Relaxed structures from a DFT study of these cases:
- bulk wurtzite AlN; stress-free
- bulk bcc Mo; stress-free
- a shorted capacitor of wurtzite AlN (0001) between Mo(110) electrodes; 12 cation planes thick, bcc Mo strained to fit the film, abrupt single-domain model

They can include metastable forms, forms that only their symmetry keeps from distorting, and reference structures, such as a clean host or a free molecule. Many lattices were held, and may come from another functional. Learned potentials proposed many of the starting structures, and made any amorphous part.

A periodic stack of film and electrode (60 Al, 30 Mo and 60 N atoms), relaxed in r2SCAN+rVV10 with its third lattice vector free:
150
Lattice="0 5.3705 0 -7.7517 2.6853 0 3.5735 -2.2166 41.3904" pbc="T T T"
Al -7.601 2.656 0.001
N -4.496 2.712 1.846
N -1.413 2.669 1.847
N 0.147 0.012 1.876
N -6.048 5.365 1.888
N -2.938 5.373 1.856
Al 0.145 3.573 2.441
Al -4.499 6.279 2.433
Al -1.401 0.897 2.471
Al -6.045 3.586 2.468
Al -2.948 3.584 2.452
N -2.948 3.584 4.344
N 0.145 3.581 4.338
N -4.496 6.272 4.334
N -1.401 0.898 4.355
N -6.05 3.577 4.355
Al 0.15 -0.002 4.941
Al -4.498 2.686 4.94
Al -1.4 2.689 4.944
Al -6.05 5.375 4.928
Al -2.953 5.373 4.939
N 0.149 -0.001 6.833
N -4.499 2.685 6.832
N -1.4 2.686 6.834
N -6.051 5.372 6.825
N -2.952 5.37 6.831
Al -1.401 0.895 7.426
Al -6.051 3.582 7.422
Al -2.951 3.581 7.427
Al 0.151 3.58 7.426
Al -4.503 6.265 7.425
N -1.4 0.893 9.319
N -6.05 3.58 9.317
N -2.95 3.579 9.32
N 0.151 3.579 9.319
N -4.5 6.264 9.319
Al 0.151 -0.001 9.913
Al -4.501 2.684 9.913
Al -1.399 2.683 9.914
Al -6.05 5.369 9.914
Al -2.95 5.369 9.914
N 0.153 -0.001 11.808
N -4.499 2.684 11.807
N -1.398 2.684 11.808
N -6.049 5.369 11.808
N -2.948 5.369 11.808
Al -1.398 0.893 12.403
Al -6.048 3.579 12.403
Al -2.948 3.578 12.403
Al 0.153 3.579 12.403
Al -4.498 6.264 12.403
N -1.398 0.893 14.297
N -6.048 3.578 14.297
N -2.948 3.578 14.297
N 0.153 3.578 14.297
N -4.498 6.264 14.297
Al 0.153 -0.002 14.891
Al -4.498 2.683 14.892
Al -1.398 2.683 14.892
Al -6.048 5.368 14.892
Al -2.948 5.369 14.892
N 0.154 -0.002 16.783
N -4.498 2.683 16.784
N -1.397 2.683 16.785
N -6.047 5.369 16.784
N -2.947 5.369 16.784
Al -1.397 0.893 17.377
Al -6.048 3.579 17.377
Al -2.948 3.579 17.377
Al 0.154 3.579 17.376
Al -4.498 6.264 17.378
N -1.395 0.893 19.268
N -6.046 3.58 19.268
N -2.946 3.579 19.268
N 0.156 3.58 19.267
N -4.496 6.265 19.269
Al 0.156 -0.001 19.861
Al -4.497 2.685 19.861
Al -1.394 2.684 19.857
Al 1.705 2.684 19.861
Al -2.946 5.37 19.862
N -1.392 2.683 21.747
N 0.16 -0.001 21.752
N -4.495 2.685 21.752
N 1.706 2.684 21.752
N -2.944 5.37 21.754
Al -1.39 0.895 22.343
Al 1.708 0.896 22.349
Al -2.941 3.576 22.342
Al 0.156 3.579 22.345
Al -4.497 6.266 22.346
N -1.388 0.894 24.234
N 1.71 0.902 24.244
N -2.936 3.576 24.231
N 0.153 3.58 24.237
N -4.501 6.271 24.24
Al 0.162 -0.002 24.833
Al -4.487 2.695 24.835
Al -1.39 2.679 24.838
Al 1.698 2.694 24.839
Al -2.945 5.369 24.815
N 0.166 -0.001 26.727
N -4.484 2.706 26.732
N -1.389 2.668 26.746
N 1.685 2.709 26.745
N -2.956 5.368 26.69
Al -1.409 0.854 27.346
Al -4.507 6.275 27.339
Al 1.719 0.925 27.357
Al -2.918 3.593 27.366
Al 0.129 3.599 27.395
Mo -1.361 1.946 29.918
Mo 1.289 2.78 29.882
Mo -1.425 4.623 29.943
Mo 1.209 0.105 29.966
Mo -3.905 1.007 30.017
Mo -3.971 3.691 29.955
Mo 2.506 -0.786 32.117
Mo -0.059 1.021 32.097
Mo 2.511 1.906 32.145
Mo -2.64 2.811 32.141
Mo -0.062 3.694 32.109
Mo -2.63 5.488 32.126
Mo -1.352 1.919 34.337
Mo 1.226 2.807 34.341
Mo -3.938 3.702 34.324
Mo -1.353 4.596 34.336
Mo 1.229 0.116 34.356
Mo -3.935 1.015 34.358
Mo -2.652 0.123 36.54
Mo 2.531 -0.751 36.556
Mo -0.067 0.997 36.573
Mo 2.517 1.939 36.592
Mo -2.629 2.8 36.561
Mo -0.054 3.677 36.585
Mo 1.192 0.176 38.726
Mo -1.443 1.849 38.737
Mo 1.271 2.765 38.725
Mo -3.931 3.801 38.74
Mo -1.307 4.464 38.733
Mo -3.97 1.141 38.757
N 2.17 -1.357 40.634
N -2.504 1.379 40.735
N 0.655 1.393 40.69
N -4.018 4.033 40.884
N -0.95 4.077 40.866
Al -0.93 0.499 41.33
Al 2.189 0.461 41.339
Al -2.482 3.158 41.378
Al 0.607 3.175 41.362
